Relaxed crystal structures

MgO (P63/mmc), relaxed in r2SCAN:
{"group": "P6_3/mmc", "cell": {"a": 3.484, "c": 4.186}, "sites": [["Mg", "2c", "1/3", "2/3", 0.25], ["O", "2d", "1/3", "2/3", 0.75]]}

ZrO2 (P42/nmc), relaxed in r2SCAN:
{"group": "P4_2/nmc", "origin": 1, "cell": {"a": 3.601, "c": 5.228}, "sites": [["Zr", "2a", 0, 0, 0], ["O", "4d", 0, 0.5, 0.1968]]}

Mg2ZrO4 (P4122), relaxed in r2SCAN:
{"group": "P4_122", "cell": {"a": 6.171, "c": 8.675}, "sites": [["Mg", "4a", 0, 0.2293, 0], ["Zr", "4b", 0.5, 0.2258, 0], ["Mg", "4c", 0.253, 0.253, 0.375], ["O", "8d", 0.9903, 0.2508, 0.2409], ["O", "8d", 0.5231, 0.2524, 0.2415]]}
